Relaxed structures from a DFT study of Cr on Cu's site at the 1/2⟨110⟩ 60° dislocation in Cu (Fm-3m)

They can include metastable forms and reference structures, such as a clean host or a free molecule. Learned potentials proposed many of the starting structures, and made any amorphous part.

The defect in the dipole's cell (CrCu629, net moment 3.8 μB), relaxed in PBEsol with the first 423 atoms held:
630
Lattice="38.3183 0 -0.6299 1.134 24.7042 0.6525 0 0 7.559" pbc="T T T"
Cu 37.302 9.267 -0.253
Cu 34.447 11.239 -0.177
Cu 31.819 0.883 -0.057
Cu 25.798 4.902 -0.086
Cu 21.376 4.965 -0.121
Cu 16.905 5.121 -0.135
Cu 22.924 6.986 -0.073
Cu 27.272 6.958 -0.053
Cu 31.613 7.018 -0.056
Cu 18.603 7.118 -0.092
Cu 35.933 7.139 -0.117
Cu 33.022 9.123 -0.106
Cu 30.176 11.139 -0.064
Cu 36.321 1.027 0.007
Cu 33.232 2.956 -0.027
Cu 37.722 3.107 0.033
Cu 30.205 4.933 -0.049
Cu 34.618 5.036 -0.019
Cu 24.434 9.028 -0.037
Cu 28.729 9.04 -0.048
Cu 20.152 9.137 -0.045
Cu 1.882 7.311 0.271
Cu 34.638 21.572 0.59
Cu 36.044 23.65 0.636
Cu 2.519 1.179 0.718
Cu 0.779 5.183 0.729
Cu 37.773 19.651 0.664
Cu 39.147 21.733 0.676
Cu 3.948 3.23 0.837
Cu 36.519 17.538 0.844
Cu 7.054 1.239 0.867
Cu 38.01 13.446 0.908
Cu 11.574 1.232 0.953
Cu 8.514 3.272 1.002
Cu 5.376 5.264 1.049
Cu 36.582 11.314 0.997
Cu 35.155 15.408 1.004
Cu 13.071 3.241 1.051
Cu 19.151 5.034 1.129
Cu 14.624 5.216 1.125
Cu 9.965 5.306 1.124
Cu 38.073 7.225 1.056
Cu 35.164 9.186 1.094
Cu 33.741 13.292 1.095
Cu 34.068 0.947 1.237
Cu 31.001 2.902 1.207
Cu 23.59 4.921 1.154
Cu 28.002 4.907 1.194
Cu 32.408 4.977 1.225
Cu 20.756 7.04 1.176
Cu 25.098 6.959 1.198
Cu 29.444 6.98 1.209
Cu 33.777 7.071 1.185
Cu 16.478 7.215 1.163
Cu 8.213 7.37 1.197
Cu 12.332 7.409 1.169
Cu 26.582 9.021 1.222
Cu 22.288 9.067 1.22
Cu 30.876 9.075 1.191
Cu 18.027 9.23 1.212
Cu 13.807 9.441 1.219
Cu 9.595 9.493 1.25
Cu 32.311 11.181 1.15
Cu 35.471 3.026 1.258
Cu 36.843 5.107 1.274
Cu 5.38 9.435 1.33
Cu 6.79 11.538 1.327
Cu 15.279 11.455 1.26
Cu 11.032 11.574 1.276
Cu 8.23 13.638 1.325
Cu 12.496 13.624 1.302
Cu 9.696 15.72 1.333
Cu 13.987 15.659 1.337
Cu 6.839 17.767 1.347
Cu 3.883 19.775 1.335
Cu 2.234 23.81 1.326
Cu 4.005 7.338 1.35
Cu 2.533 11.462 1.442
Cu 3.964 13.57 1.393
Cu 1.111 15.571 1.445
Cu 5.401 15.675 1.358
Cu 2.503 17.683 1.365
Cu 11.186 17.778 1.36
Cu 8.288 19.837 1.367
Cu 12.703 19.811 1.406
Cu 5.296 21.849 1.355
Cu 9.753 21.882 1.421
Cu 6.732 23.905 1.412
Cu 1.119 9.351 1.524
Cu 14.21 21.822 1.469
Cu 11.227 23.913 1.505
Cu 0.26 1.11 1.93
Cu 35.528 19.575 1.856
Cu 36.899 21.653 1.904
Cu 33.785 23.576 1.852
Cu 38.3 23.733 1.927
Cu 1.669 3.186 1.986
Cu 38.663 17.619 2.031
Cu 4.785 1.219 2.052
Cu 9.318 1.248 2.18
Cu 13.827 1.177 2.232
Cu 6.231 3.251 2.2
Cu 3.078 5.236 2.17
Cu 38.716 11.397 2.162
Cu 37.29 15.494 2.156
Cu 34.39 17.446 2.242
Cu 15.343 3.156 2.32
Cu 10.794 3.279 2.294
Cu 37.302 9.267 2.267
Cu 34.447 11.239 2.343
Cu 35.876 13.363 2.262
Cu 25.798 4.902 2.434
Cu 21.376 4.965 2.399
Cu 16.905 5.121 2.384
Cu 7.662 5.286 2.365
Cu 12.299 5.29 2.387
Cu 22.924 6.986 2.447
Cu 18.603 7.118 2.427
Cu 35.933 7.139 2.403
Cu 14.389 7.326 2.424
Cu 10.282 7.41 2.438
Cu 33.022 9.123 2.414
Cu 31.819 0.883 2.463
Cu 36.321 1.027 2.526
Cu 33.232 2.956 2.492
Cu 30.205 4.933 2.47
Cu 34.618 5.036 2.501
Cu 27.272 6.958 2.466
Cu 31.613 7.018 2.463
Cu 6.117 7.343 2.503
Cu 24.434 9.028 2.483
Cu 28.729 9.04 2.472
Cu 20.152 9.137 2.475
Cu 15.915 9.339 2.473
Cu 7.49 9.461 2.54
Cu 11.7 9.499 2.49
Cu 30.176 11.139 2.456
Cu 17.398 11.351 2.517
Cu 13.156 11.537 2.525
Cu 37.722 3.107 2.552
Cu 4.665 11.505 2.634
Cu 8.911 11.566 2.556
Cu 6.098 13.609 2.611
Cu 10.362 13.648 2.569
Cu 14.627 13.561 2.56
Cu 7.548 15.706 2.6
Cu 11.843 15.705 2.593
Cu 4.669 17.732 2.61
Cu 13.359 17.744 2.632
Cu 9.011 17.784 2.611
Cu 1.675 19.72 2.579
Cu 6.086 19.815 2.609
Cu 10.493 19.836 2.647
Cu 3.066 21.799 2.589
Cu 7.524 21.876 2.647
Cu 4.482 23.87 2.623
Cu 3.256 9.406 2.669
Cu 1.828 13.517 2.715
Cu 3.254 15.63 2.651
Cu 11.98 21.866 2.709
Cu 8.982 23.918 2.724
Cu 1.882 7.311 2.79
Cu 13.468 23.881 2.791
Cu 34.638 21.572 3.11
Cu 2.519 1.179 3.238
Cu 0.779 5.183 3.249
Cu 37.773 19.651 3.183
Cu 39.147 21.733 3.195
Cu 36.044 23.65 3.156
Cu 7.054 1.239 3.387
Cu 3.948 3.23 3.357
Cu 38.01 13.446 3.427
Cu 36.519 17.538 3.364
Cu 11.574 1.232 3.472
Cu 8.514 3.272 3.521
Cu 36.582 11.314 3.517
Cu 35.155 15.408 3.524
Cu 13.071 3.241 3.571
Cu 19.151 5.034 3.649
Cu 14.624 5.216 3.644
Cu 5.376 5.264 3.569
Cu 9.965 5.306 3.644
Cu 38.073 7.225 3.576
Cu 35.164 9.186 3.614
Cu 33.741 13.292 3.615
Cu 31.001 2.902 3.727
Cu 23.59 4.921 3.674
Cu 28.002 4.907 3.713
Cu 32.408 4.977 3.744
Cu 20.756 7.04 3.696
Cu 25.098 6.959 3.718
Cu 29.444 6.98 3.729
Cu 33.777 7.071 3.705
Cu 16.478 7.215 3.683
Cu 8.213 7.37 3.717
Cu 12.332 7.409 3.689
Cu 26.582 9.021 3.741
Cu 22.288 9.067 3.739
Cu 30.876 9.075 3.711
Cu 18.027 9.23 3.732
Cu 13.807 9.441 3.739
Cu 32.311 11.181 3.669
Cu 34.068 0.947 3.757
Cu 35.471 3.026 3.777
Cu 36.843 5.107 3.793
Cu 5.38 9.435 3.849
Cu 9.595 9.493 3.769
Cu 6.79 11.538 3.847
Cu 15.279 11.455 3.779
Cu 11.032 11.574 3.796
Cu 8.23 13.638 3.844
Cu 12.496 13.624 3.822
Cu 2.234 23.81 3.846
Cu 4.005 7.338 3.87
Cu 3.964 13.57 3.913
Cu 5.401 15.675 3.878
Cu 9.696 15.72 3.853
Cu 13.987 15.659 3.857
Cu 2.503 17.683 3.885
Cu 6.839 17.767 3.866
Cu 11.186 17.778 3.88
Cu 3.883 19.775 3.854
Cu 8.288 19.837 3.887
Cu 12.703 19.811 3.925
Cu 5.296 21.849 3.875
Cu 9.753 21.882 3.941
Cu 6.732 23.905 3.932
Cu 1.119 9.351 4.043
Cu 2.533 11.462 3.961
Cu 1.111 15.571 3.965
Cu 14.21 21.822 3.989
Cu 11.227 23.913 4.024
Cu 0.26 1.11 4.449
Cu 35.528 19.575 4.376
Cu 36.899 21.653 4.424
Cu 33.785 23.576 4.372
Cu 38.3 23.733 4.447
Cu 1.669 3.186 4.505
Cu 38.663 17.619 4.55
Cu 4.785 1.219 4.571
Cu 9.318 1.248 4.7
Cu 6.231 3.251 4.719
Cu 3.078 5.236 4.69
Cu 38.716 11.397 4.681
Cu 37.29 15.494 4.676
Cu 13.827 1.177 4.751
Cu 15.343 3.156 4.84
Cu 10.794 3.279 4.814
Cu 37.302 9.267 4.786
Cu 35.876 13.363 4.781
Cu 34.39 17.446 4.762
Cu 21.376 4.965 4.919
Cu 16.905 5.121 4.904
Cu 7.662 5.286 4.885
Cu 12.299 5.29 4.907
Cu 18.603 7.118 4.947
Cu 35.933 7.139 4.922
Cu 14.389 7.326 4.943
Cu 33.022 9.123 4.934
Cu 34.447 11.239 4.862
Cu 31.819 0.883 4.982
Cu 36.321 1.027 5.046
Cu 33.232 2.956 5.012
Cu 25.798 4.902 4.953
Cu 30.205 4.933 4.99
Cu 34.618 5.036 5.02
Cu 22.924 6.986 4.966
Cu 27.272 6.958 4.986
Cu 31.613 7.018 4.983
Cu 6.117 7.343 5.022
Cu 10.282 7.41 4.958
Cu 24.434 9.028 5.003
Cu 28.729 9.04 4.992
Cu 20.152 9.137 4.994
Cu 15.915 9.339 4.992
Cu 11.7 9.499 5.01
Cu 30.176 11.139 4.975
Cu 17.398 11.351 5.037
Cu 13.156 11.537 5.045
Cu 37.722 3.107 5.072
Cu 7.49 9.461 5.06
Cu 8.911 11.566 5.076
Cu 6.098 13.609 5.131
Cu 10.362 13.648 5.089
Cu 14.627 13.561 5.08
Cu 7.548 15.706 5.12
Cu 11.843 15.705 5.113
Cu 4.669 17.732 5.129
Cu 9.011 17.784 5.13
Cu 1.675 19.72 5.099
Cu 6.086 19.815 5.129
Cu 3.066 21.799 5.109
Cu 4.482 23.87 5.142
Cu 3.256 9.406 5.188
Cu 4.665 11.505 5.153
Cu 1.828 13.517 5.234
Cu 3.254 15.63 5.17
Cu 13.359 17.744 5.151
Cu 10.493 19.836 5.167
Cu 7.524 21.876 5.167
Cu 11.98 21.866 5.229
Cu 8.982 23.918 5.244
Cu 1.882 7.311 5.31
Cu 13.468 23.881 5.311
Cu 34.638 21.571 5.63
Cu 37.773 19.651 5.703
Cu 39.147 21.733 5.715
Cu 36.044 23.65 5.675
Cu 2.519 1.179 5.758
Cu 0.779 5.183 5.768
Cu 7.054 1.239 5.907
Cu 3.948 3.23 5.877
Cu 38.01 13.446 5.947
Cu 36.519 17.538 5.883
Cu 11.574 1.232 5.992
Cu 8.514 3.272 6.041
Cu 36.582 11.314 6.036
Cu 35.155 15.408 6.043
Cu 13.071 3.241 6.09
Cu 5.376 5.264 6.088
Cu 38.073 7.225 6.096
Cu 35.164 9.186 6.133
Cu 33.741 13.292 6.134
Cu 31.001 2.902 6.247
Cu 23.59 4.921 6.194
Cu 28.002 4.907 6.233
Cu 19.151 5.034 6.168
Cu 14.624 5.216 6.164
Cu 9.965 5.306 6.164
Cu 20.756 7.04 6.215
Cu 25.098 6.959 6.237
Cu 29.444 6.98 6.249
Cu 33.777 7.071 6.224
Cu 16.478 7.215 6.202
Cu 8.213 7.37 6.236
Cu 12.332 7.409 6.209
Cu 30.876 9.075 6.231
Cu 32.311 11.181 6.189
Cu 34.068 0.947 6.277
Cu 35.471 3.026 6.297
Cu 32.408 4.977 6.264
Cu 36.843 5.107 6.313
Cu 26.582 9.021 6.261
Cu 22.288 9.067 6.259
Cu 18.027 9.23 6.251
Cu 13.807 9.441 6.258
Cu 9.595 9.493 6.289
Cu 15.279 11.455 6.299
Cu 11.032 11.574 6.316
Cu 12.496 13.624 6.342
Cu 4.005 7.338 6.389
Cu 5.38 9.435 6.369
Cu 6.79 11.538 6.367
Cu 3.964 13.57 6.433
Cu 8.23 13.638 6.364
Cu 5.401 15.675 6.397
Cu 9.696 15.72 6.373
Cu 13.987 15.659 6.377
Cu 2.503 17.683 6.404
Cu 6.839 17.767 6.386
Cu 11.186 17.778 6.4
Cu 3.883 19.775 6.374
Cu 8.288 19.837 6.406
Cu 12.703 19.811 6.445
Cu 5.296 21.849 6.395
Cu 2.234 23.81 6.365
Cu 2.533 11.462 6.481
Cu 1.111 15.571 6.484
Cu 14.21 21.822 6.509
Cu 9.753 21.882 6.461
Cu 6.732 23.905 6.452
Cu 11.227 23.913 6.544
Cu 1.119 9.351 6.563
Cu 35.528 19.575 6.895
Cu 36.899 21.653 6.944
Cu 33.785 23.576 6.892
Cu 0.26 1.11 6.969
Cu 1.669 3.186 7.025
Cu 38.3 23.733 6.966
Cu 4.785 1.219 7.091
Cu 38.663 17.619 7.07
Cu 9.318 1.248 7.22
Cu 6.231 3.251 7.239
Cu 3.078 5.236 7.209
Cu 38.716 11.397 7.201
Cu 37.29 15.494 7.196
Cu 13.827 1.177 7.271
Cu 10.794 3.279 7.334
Cu 35.876 13.363 7.301
Cu 34.39 17.446 7.281
Cu 15.343 3.156 7.359
Cu 7.662 5.286 7.405
Cu 12.299 5.29 7.426
Cu 6.117 7.343 7.542
Cu 14.389 7.326 7.463
Cu 10.282 7.41 7.478
Cu 15.915 9.339 7.512
Cu 11.7 9.499 7.53
Cu 7.49 9.461 7.58
Cu 17.398 11.351 7.556
Cu 13.156 11.537 7.565
Cu 8.911 11.566 7.595
Cu 10.362 13.648 7.61
Cu 14.627 13.561 7.599
Cu 7.548 15.706 7.64
Cu 11.843 15.705 7.633
Cu 4.669 17.732 7.649
Cu 1.675 19.72 7.619
Cu 6.086 19.815 7.648
Cu 3.066 21.799 7.628
Cu 3.256 9.406 7.708
Cu 4.665 11.505 7.673
Cu 6.098 13.609 7.651
Cu 3.254 15.63 7.69
Cu 13.359 17.744 7.671
Cu 9.011 17.784 7.651
Cu 10.493 19.836 7.686
Cu 7.524 21.876 7.688
Cu 11.98 21.866 7.75
Cu 4.482 23.87 7.662
Cu 1.828 13.517 7.754
Cu 8.982 23.918 7.763
Cu 13.468 23.881 7.83
Cu 18.337 0.995 -0.263
Cu 27.325 0.83 -0.154
Cu 22.832 0.852 -0.228
Cu 19.851 2.971 -0.183
Cu 24.317 2.869 -0.146
Cu 28.774 2.872 -0.082
Cu 31.609 13.243 -0.092
Cu 25.913 11.088 -0.016
Cu 21.644 11.159 -0.005
Cu 23.115 13.181 0.029
Cu 27.362 13.179 -0.005
Cu 28.778 15.287 0.006
Cu 30.155 17.398 0.033
Cu 24.572 15.217 0.063
Cu 25.972 17.344 0.113
Cu 21.886 17.404 0.131
Cr 24.024 19.418 0.167
Cu 28.665 19.461 0.202
Cu 25.536 21.48 0.272
Cu 22.473 23.554 0.329
Cu 33.242 19.514 0.438
Cu 30.085 21.496 0.382
Cu 26.998 23.506 0.391
Cu 31.524 23.53 0.526
Cu 20.588 0.909 1.011
Cu 16.082 1.091 0.985
Cu 25.075 0.824 1.062
Cu 22.088 2.907 1.092
Cu 26.544 2.858 1.144
Cu 17.603 3.059 1.067
Cu 29.571 0.844 1.158
Cu 28.045 11.108 1.226
Cu 29.482 13.21 1.22
Cu 30.892 15.31 1.21
Cu 32.267 17.402 1.166
Cu 23.778 11.102 1.253
Cu 19.517 11.247 1.256
Cu 25.243 13.154 1.276
Cu 20.989 13.261 1.295
Cu 16.752 13.471 1.3
Cu 22.457 15.267 1.335
Cu 26.674 15.254 1.3
Cu 18.244 15.488 1.345
Cu 28.054 17.378 1.349
Cu 23.929 17.265 1.402
Cu 19.794 17.503 1.392
Cu 15.524 17.683 1.383
Cu 26.38 19.444 1.442
Cu 21.66 19.513 1.441
Cu 17.141 19.688 1.429
Cu 30.941 19.482 1.535
Cu 23.228 21.496 1.517
Cu 18.695 21.663 1.49
Cu 15.711 23.817 1.549
Cu 27.806 21.48 1.572
Cu 24.73 23.504 1.613
Cu 20.217 23.633 1.572
Cu 29.255 23.509 1.71
Cu 32.364 21.518 1.752
Cu 22.832 0.849 2.291
Cu 18.337 0.995 2.256
Cu 19.85 2.974 2.335
Cu 27.317 0.822 2.366
Cu 24.317 2.868 2.373
Cu 28.772 2.868 2.438
Cu 31.608 13.243 2.428
Cu 33.019 15.344 2.382
Cu 25.914 11.086 2.503
Cu 21.644 11.159 2.515
Cu 23.115 13.181 2.549
Cu 27.362 13.18 2.514
Cu 28.779 15.287 2.525
Cu 18.872 13.366 2.558
Cu 24.575 15.206 2.588
Cu 20.354 15.38 2.602
Cu 16.122 15.583 2.602
Cu 25.979 17.34 2.632
Cu 30.153 17.399 2.553
Cu 21.875 17.394 2.651
Cu 17.673 17.602 2.65
Cu 24.005 19.423 2.703
Cu 28.661 19.461 2.724
Cu 19.381 19.6 2.695
Cu 14.916 19.76 2.68
Cu 16.446 21.752 2.742
Cu 25.504 21.448 2.787
Cu 20.95 21.571 2.76
Cu 17.961 23.729 2.821
Cu 30.081 21.495 2.903
Cu 26.981 23.488 2.91
Cu 22.47 23.554 2.852
Cu 33.243 19.514 2.957
Cu 31.522 23.53 3.046
Cu 20.584 0.917 3.529
Cu 16.082 1.091 3.505
Cu 25.072 0.82 3.581
Cu 22.088 2.906 3.611
Cu 17.603 3.059 3.587
Cu 29.568 0.841 3.678
Cu 26.544 2.857 3.663
Cu 28.045 11.107 3.746
Cu 29.482 13.21 3.739
Cu 30.892 15.31 3.73
Cu 32.267 17.402 3.685
Cu 23.778 11.102 3.772
Cu 19.518 11.247 3.776
Cu 25.245 13.146 3.797
Cu 20.99 13.263 3.815
Cu 16.752 13.47 3.82
Cu 26.675 15.256 3.82
Cu 22.461 15.275 3.854
Cu 18.244 15.487 3.864
Cu 23.929 17.295 3.903
Cu 28.053 17.381 3.87
Cu 19.794 17.505 3.913
Cu 15.524 17.683 3.902
Cu 17.137 19.687 3.949
Cu 26.357 19.436 3.956
Cu 21.665 19.508 3.951
Cu 23.224 21.482 4.028
Cu 18.69 21.664 4.011
Cu 30.945 19.482 4.053
Cu 27.79 21.47 4.091
Cu 24.725 23.494 4.132
Cu 20.214 23.636 4.092
Cu 15.711 23.816 4.069
Cu 29.249 23.504 4.229
Cu 32.364 21.518 4.271
Cu 22.832 0.85 4.81
Cu 18.337 0.995 4.777
Cu 27.317 0.821 4.885
Cu 24.317 2.868 4.893
Cu 19.851 2.973 4.857
Cu 31.608 13.243 4.948
Cu 33.019 15.344 4.901
Cu 28.772 2.868 4.956
Cu 25.914 11.085 5.025
Cu 21.644 11.159 5.035
Cu 27.362 13.18 5.033
Cu 28.78 15.287 5.045
Cu 23.115 13.182 5.068
Cu 18.872 13.366 5.078
Cu 24.575 15.212 5.096
Cu 20.355 15.38 5.122
Cu 16.122 15.583 5.122
Cu 30.155 17.399 5.072
Cu 25.979 17.338 5.153
Cu 21.875 17.394 5.17
Cu 17.673 17.602 5.169
Cu 24.004 19.419 5.191
Cu 28.664 19.46 5.237
Cu 19.382 19.6 5.211
Cu 14.915 19.76 5.201
Cu 25.499 21.444 5.315
Cu 20.95 21.573 5.274
Cu 16.446 21.752 5.263
Cu 17.961 23.729 5.341
Cu 30.083 21.495 5.42
Cu 26.979 23.487 5.429
Cu 22.467 23.561 5.362
Cu 33.242 19.514 5.477
Cu 31.523 23.529 5.565
Cu 16.082 1.09 6.025
Cu 25.073 0.824 6.1
Cu 20.587 0.91 6.05
Cu 22.088 2.906 6.131
Cu 17.603 3.059 6.106
Cu 29.571 0.843 6.197
Cu 26.544 2.858 6.183
Cu 30.892 15.31 6.25
Cu 32.267 17.402 6.205
Cu 23.778 11.102 6.292
Cu 28.045 11.108 6.265
Cu 19.518 11.247 6.295
Cu 25.242 13.154 6.316
Cu 29.482 13.21 6.259
Cu 20.989 13.261 6.335
Cu 16.753 13.47 6.339
Cu 26.675 15.253 6.34
Cu 22.458 15.268 6.373
Cu 18.244 15.488 6.384
Cu 23.93 17.271 6.405
Cu 28.055 17.378 6.391
Cu 19.794 17.503 6.434
Cu 15.524 17.683 6.421
Cu 26.386 19.44 6.469
Cu 21.661 19.515 6.461
Cu 17.142 19.688 6.469
Cu 23.223 21.506 6.537
Cu 18.695 21.663 6.531
Cu 30.942 19.482 6.573
Cu 27.808 21.478 6.609
Cu 20.217 23.633 6.613
Cu 15.711 23.817 6.588
Cu 24.727 23.505 6.651
Cu 29.256 23.508 6.748
Cu 32.364 21.518 6.791
Cu 33.02 15.344 7.421
Cu 18.871 13.366 7.598
Cu 20.355 15.382 7.641
Cu 16.122 15.583 7.642
Cu 17.673 17.602 7.689
Cu 19.388 19.6 7.732
Cu 14.916 19.76 7.72
Cu 20.96 21.567 7.797
Cu 16.446 21.753 7.782
Cu 17.961 23.729 7.861
